Relaxed structures: Im-3m Ta(100) on Ibam Ba2ZnSb2(010)

9 cells of Ta(100) on 2 of Ba2ZnSb2(010), with [010] along [101]; the film is strained by +3.1% and −0.3% in the plane and −1.8% along its normal. The learned potential PET-MAD placed the film on the substrate, for up to three pairs of terminations. DFT then relaxed up to 6 Å on each side of the interface, with the rest of the substrate held and the rest of the film rigid, and the same atoms of each slab alone.

The interface (Ba32Sb32Ta63Zn16), relaxed in r2SCAN+rVV10:
143
Lattice="6.9684 7.2047 0 -6.9684 7.2047 0 0 0 50.4" pbc="T T F"
Ba 0.003 5.69 6.705
Ba -3.479 8.738 6.707
Ba 3.49 8.738 6.707
Ba 0.003 12.895 6.705
Sb 0.005 2.134 7.052
Sb -3.48 5.096 7.051
Sb 3.488 5.096 7.051
Sb 0.005 9.339 7.052
Zn -1.739 3.614 8.624
Zn 1.747 3.612 8.622
Zn -1.739 10.819 8.624
Zn 1.747 10.817 8.622
Sb 0.005 5.089 10.141
Sb -3.478 9.333 10.14
Sb 3.49 9.333 10.14
Sb 0.005 12.294 10.141
Ba 0.007 1.453 10.55
Ba -3.482 5.762 10.554
Ba 3.486 5.762 10.554
Ba 0.007 8.658 10.55
Ba 0 5.066 13.721
Ba -3.484 9.344 13.721
Ba 3.484 9.344 13.721
Ba 0 12.271 13.721
Sb 0 1.48 14.095
Sb -3.484 5.725 14.095
Sb 3.484 5.725 14.095
Sb 0 8.684 14.095
Zn -5.226 7.205 15.66
Zn -1.742 7.205 15.66
Zn 1.742 7.205 15.66
Zn 5.226 7.205 15.66
Sb 0 5.725 17.226
Sb -3.484 8.684 17.226
Sb 3.484 8.684 17.226
Sb 0 12.93 17.226
Ba 0 2.139 17.599
Ba -3.484 5.066 17.599
Ba 3.484 5.066 17.599
Ba 0 9.344 17.599
Ba 0 5.741 20.808
Ba -3.484 8.668 20.808
Ba 3.484 8.668 20.808
Ba 0 12.946 20.808
Sb 0 2.123 21.182
Sb -3.484 5.082 21.182
Sb 3.484 5.082 21.182
Sb 0 9.328 21.182
Zn -1.742 3.602 22.747
Zn 1.742 3.602 22.747
Zn -1.742 10.807 22.747
Zn 1.742 10.807 22.747
Sb 0 5.082 24.313
Sb -3.484 9.327 24.313
Sb 3.484 9.328 24.313
Sb 0 12.287 24.313
Ba 0 1.464 24.686
Ba -3.484 5.741 24.686
Ba 3.484 5.741 24.686
Ba 0 8.668 24.686
Ba -0.01 12.299 27.838
Ba -0.011 5.113 27.85
Ba -3.471 9.316 27.881
Ba 3.451 9.317 27.88
Sb -0.012 1.505 28.224
Sb -3.463 5.72 28.244
Sb 3.439 5.721 28.243
Sb -0.013 8.649 28.167
Zn -5.212 7.215 29.789
Zn 5.187 7.212 29.788
Zn -1.718 7.18 29.921
Zn 1.692 7.186 29.915
Ba -0.018 9.576 31.415
Sb -0.014 13.026 31.367
Ba -0.01 2.145 31.596
Ba -3.546 4.967 31.605
Ba 3.508 4.973 31.607
Sb -3.427 8.629 31.603
Sb 3.395 8.631 31.6
Sb -0.024 5.801 32.145
Ta -4.491 7.858 34.266
Ta -0.028 7.858 34.328
Ta 4.435 7.872 34.269
Ta -2.332 9.924 34.258
Ta 2.269 9.92 34.254
Ta -0.023 12.741 34.255
Ta -2.127 5.706 34.414
Ta 2.066 5.699 34.417
Ta -0.043 3.343 34.496
Ta -0.031 0.708 35.701
Ta -4.661 5.448 35.704
Ta 4.602 5.449 35.695
Ta -2.391 3.09 35.778
Ta 2.322 3.086 35.77
Ta -0.031 10.319 35.778
Ta -0.031 5.53 36.026
Ta -2.352 7.894 35.978
Ta 2.289 7.893 35.977
Ta -0.031 3.013 37.435
Ta -2.352 10.345 37.44
Ta 2.288 10.345 37.444
Ta -0.033 12.705 37.352
Ta -2.432 5.447 37.492
Ta 2.368 5.445 37.487
Ta -4.739 7.877 37.455
Ta 4.674 7.875 37.454
Ta -0.032 7.951 37.565
Ta -0.032 0.682 39.11
Ta -2.355 3.083 39.11
Ta 2.291 3.083 39.11
Ta -4.678 5.485 39.11
Ta -0.032 5.485 39.11
Ta 4.614 5.485 39.11
Ta -2.355 7.887 39.11
Ta 2.291 7.887 39.11
Ta -0.032 10.288 39.11
Ta -0.032 3.083 40.754
Ta -2.355 5.484 40.754
Ta 2.291 5.484 40.754
Ta -4.677 7.886 40.754
Ta -0.032 7.886 40.754
Ta 4.614 7.886 40.754
Ta -2.355 10.287 40.754
Ta 2.291 10.287 40.754
Ta -0.032 12.689 40.754
Ta -0.036 0.679 42.406
Ta -2.359 3.08 42.406
Ta 2.287 3.08 42.406
Ta -4.681 5.482 42.406
Ta -0.036 5.482 42.406
Ta 4.61 5.482 42.406
Ta -2.359 7.884 42.406
Ta 2.287 7.884 42.406
Ta -0.036 10.285 42.406
Ta -0.037 3.08 43.809
Ta -2.36 5.482 43.809
Ta 2.285 5.482 43.809
Ta -4.683 7.883 43.809
Ta -0.037 7.883 43.809
Ta 4.608 7.883 43.809
Ta -2.36 10.285 43.809
Ta 2.285 10.285 43.809
Ta -0.037 12.687 43.809

The strained slab of Im-3m Ta(100) alone (Ta63), relaxed in r2SCAN+rVV10:
63
Lattice="6.9684 7.2047 0 -6.9684 7.2047 0 0 0 22.4" pbc="T T F"
Ta -0.039 3.112 6.468
Ta -2.361 5.513 6.468
Ta 2.284 5.513 6.468
Ta -4.684 7.915 6.468
Ta -0.038 7.915 6.468
Ta 4.607 7.915 6.468
Ta -2.361 10.316 6.468
Ta 2.284 10.316 6.468
Ta -0.038 12.718 6.468
Ta -0.038 0.71 7.888
Ta -2.361 3.112 7.888
Ta 2.285 3.112 7.888
Ta -4.684 5.513 7.888
Ta -0.038 5.513 7.888
Ta 4.608 5.513 7.888
Ta -2.361 7.915 7.888
Ta 2.285 7.915 7.888
Ta -0.038 10.317 7.888
Ta -0.037 3.112 9.521
Ta -2.36 5.514 9.521
Ta 2.285 5.513 9.521
Ta -4.683 7.915 9.521
Ta -0.037 7.915 9.521
Ta 4.608 7.915 9.521
Ta -2.36 10.317 9.521
Ta 2.285 10.317 9.521
Ta -0.037 12.719 9.521
Ta -0.036 0.711 11.198
Ta -2.359 3.112 11.198
Ta 2.286 3.112 11.198
Ta -4.682 5.514 11.198
Ta -0.036 5.514 11.198
Ta 4.609 5.514 11.198
Ta -2.359 7.916 11.198
Ta 2.286 7.916 11.198
Ta -0.036 10.317 11.198
Ta -0.036 3.112 12.841
Ta -2.359 5.513 12.841
Ta 2.287 5.513 12.841
Ta -4.682 7.915 12.841
Ta -0.036 7.915 12.841
Ta 4.61 7.915 12.841
Ta -2.359 10.316 12.841
Ta 2.287 10.316 12.841
Ta -0.036 12.718 12.841
Ta -0.04 0.708 14.493
Ta -2.363 3.109 14.493
Ta 2.283 3.11 14.493
Ta -4.686 5.511 14.493
Ta -0.04 5.511 14.493
Ta 4.606 5.511 14.493
Ta -2.363 7.913 14.493
Ta 2.283 7.913 14.493
Ta -0.04 10.314 14.493
Ta -0.042 3.109 15.896
Ta -2.364 5.511 15.896
Ta 2.281 5.511 15.896
Ta -4.687 7.912 15.896
Ta -0.042 7.912 15.896
Ta 4.604 7.912 15.896
Ta -2.364 10.314 15.896
Ta 2.281 10.314 15.896
Ta -0.041 12.715 15.896
